Relaxed structures: Fm-3m TiN(100) on C2/m As2Te3(001)

13 cells of TiN(100) on 4 of As2Te3(001), with [01-2] along [130]; the film is strained by +1.5% and −0.3% in the plane and +0.0% along its normal. The learned potential PET-MAD placed the film on the substrate, for up to three pairs of terminations. DFT then relaxed up to 6 Å on each side of the interface, with the rest of the substrate held and the rest of the film rigid, and the same atoms of each slab alone.

The strained slab of Fm-3m TiN(100) alone (78 N and 78 Ti atoms), relaxed in r2SCAN+rVV10:
156
Lattice="-6.0325 7.3267 0 -10.0541 -7.3267 0 0 0 24" pbc="T T F"
N -9.238 -6.634 6.688
N -10.321 -3.817 6.688
N -7.536 -2.689 6.688
N -14.187 -2.126 6.688
N -4.752 -1.562 6.688
N -11.403 -0.999 6.688
N -1.968 -0.435 6.688
N -8.619 0.129 6.688
N -5.835 1.256 6.688
N -12.486 1.819 6.688
N -3.051 2.383 6.688
N -9.702 2.947 6.688
N -6.918 4.074 6.688
Ti -11.172 -5.789 6.856
Ti -8.387 -4.662 6.856
Ti -5.603 -3.535 6.856
Ti -12.254 -2.971 6.856
Ti -9.47 -1.844 6.856
Ti -6.686 -0.717 6.856
Ti -13.337 -0.154 6.856
Ti -3.902 0.41 6.856
Ti -10.553 0.974 6.856
Ti -7.768 2.101 6.856
Ti -4.984 3.228 6.856
Ti -8.851 4.919 6.856
Ti -6.067 6.046 6.856
N -11.171 -5.789 8.829
N -8.387 -4.662 8.829
N -5.603 -3.535 8.829
N -12.254 -2.971 8.829
N -9.47 -1.844 8.829
N -6.686 -0.717 8.829
N -13.337 -0.153 8.828
N -3.901 0.41 8.829
N -10.552 0.974 8.829
N -7.769 2.101 8.829
N -4.984 3.229 8.829
N -8.851 4.919 8.829
N -6.067 6.046 8.829
Ti -9.238 -6.634 8.862
Ti -10.321 -3.816 8.862
Ti -7.536 -2.689 8.862
Ti -14.187 -2.126 8.862
Ti -4.752 -1.562 8.862
Ti -11.403 -0.998 8.862
Ti -1.968 -0.435 8.862
Ti -8.619 0.128 8.862
Ti -5.835 1.256 8.862
Ti -12.486 1.819 8.862
Ti -3.051 2.383 8.862
Ti -9.702 2.947 8.862
Ti -6.918 4.074 8.862
Ti -11.171 -5.789 10.918
Ti -8.387 -4.662 10.918
Ti -5.602 -3.535 10.918
Ti -12.254 -2.971 10.918
Ti -9.469 -1.844 10.918
Ti -6.686 -0.717 10.918
Ti -13.336 -0.153 10.918
Ti -3.901 0.411 10.918
Ti -10.553 0.974 10.918
Ti -7.768 2.102 10.918
Ti -4.984 3.228 10.918
Ti -8.851 4.919 10.918
Ti -6.066 6.046 10.918
N -9.238 -6.634 10.972
N -10.32 -3.816 10.972
N -7.536 -2.69 10.972
N -14.187 -2.126 10.972
N -4.752 -1.562 10.972
N -11.403 -0.999 10.972
N -1.968 -0.435 10.972
N -8.619 0.129 10.972
N -5.835 1.255 10.972
N -12.486 1.82 10.972
N -3.05 2.383 10.972
N -9.702 2.946 10.972
N -6.917 4.074 10.972
N -11.17 -5.789 13.042
N -8.386 -4.661 13.042
N -5.601 -3.534 13.042
N -12.252 -2.971 13.042
N -9.468 -1.843 13.042
N -6.684 -0.716 13.042
N -13.335 -0.153 13.042
N -3.9 0.411 13.042
N -10.551 0.975 13.042
N -7.767 2.102 13.042
N -4.983 3.229 13.042
N -8.85 4.92 13.042
N -6.065 6.047 13.042
Ti -9.239 -6.634 13.071
Ti -10.321 -3.816 13.071
Ti -7.537 -2.689 13.071
Ti -14.188 -2.125 13.071
Ti -4.753 -1.562 13.071
Ti -11.404 -0.998 13.071
Ti -1.969 -0.435 13.071
Ti -8.62 0.129 13.071
Ti -5.836 1.256 13.071
Ti -12.487 1.82 13.071
Ti -3.051 2.383 13.071
Ti -9.703 2.947 13.071
Ti -6.919 4.074 13.071
Ti -11.172 -5.79 15.147
Ti -8.388 -4.662 15.147
Ti -5.603 -3.535 15.147
Ti -12.255 -2.972 15.147
Ti -9.47 -1.844 15.147
Ti -6.686 -0.717 15.147
Ti -13.337 -0.154 15.147
Ti -3.902 0.41 15.147
Ti -10.553 0.973 15.147
Ti -7.769 2.101 15.147
Ti -4.985 3.228 15.147
Ti -8.852 4.919 15.147
Ti -6.068 6.046 15.147
N -9.237 -6.635 15.167
N -10.319 -3.817 15.167
N -7.535 -2.689 15.167
N -14.186 -2.126 15.167
N -4.751 -1.562 15.167
N -11.402 -0.999 15.167
N -1.967 -0.435 15.167
N -8.618 0.129 15.167
N -5.834 1.256 15.167
N -12.485 1.819 15.167
N -3.05 2.383 15.167
N -9.701 2.946 15.167
N -6.917 4.074 15.167
Ti -9.236 -6.636 17.142
Ti -10.319 -3.818 17.142
Ti -7.535 -2.691 17.142
Ti -14.186 -2.127 17.142
Ti -4.751 -1.563 17.142
Ti -11.402 -1 17.142
Ti -1.966 -0.436 17.142
Ti -8.618 0.127 17.142
Ti -5.833 1.255 17.142
Ti -12.485 1.818 17.142
Ti -3.049 2.382 17.142
Ti -9.7 2.945 17.142
Ti -6.916 4.072 17.142
N -11.168 -5.787 17.318
N -8.384 -4.66 17.318
N -5.6 -3.533 17.318
N -12.251 -2.969 17.318
N -9.467 -1.842 17.318
N -6.682 -0.715 17.318
N -13.334 -0.151 17.318
N -3.898 0.412 17.318
N -10.549 0.976 17.318
N -7.765 2.103 17.318
N -4.981 3.23 17.318
N -8.848 4.921 17.318
N -6.064 6.048 17.318
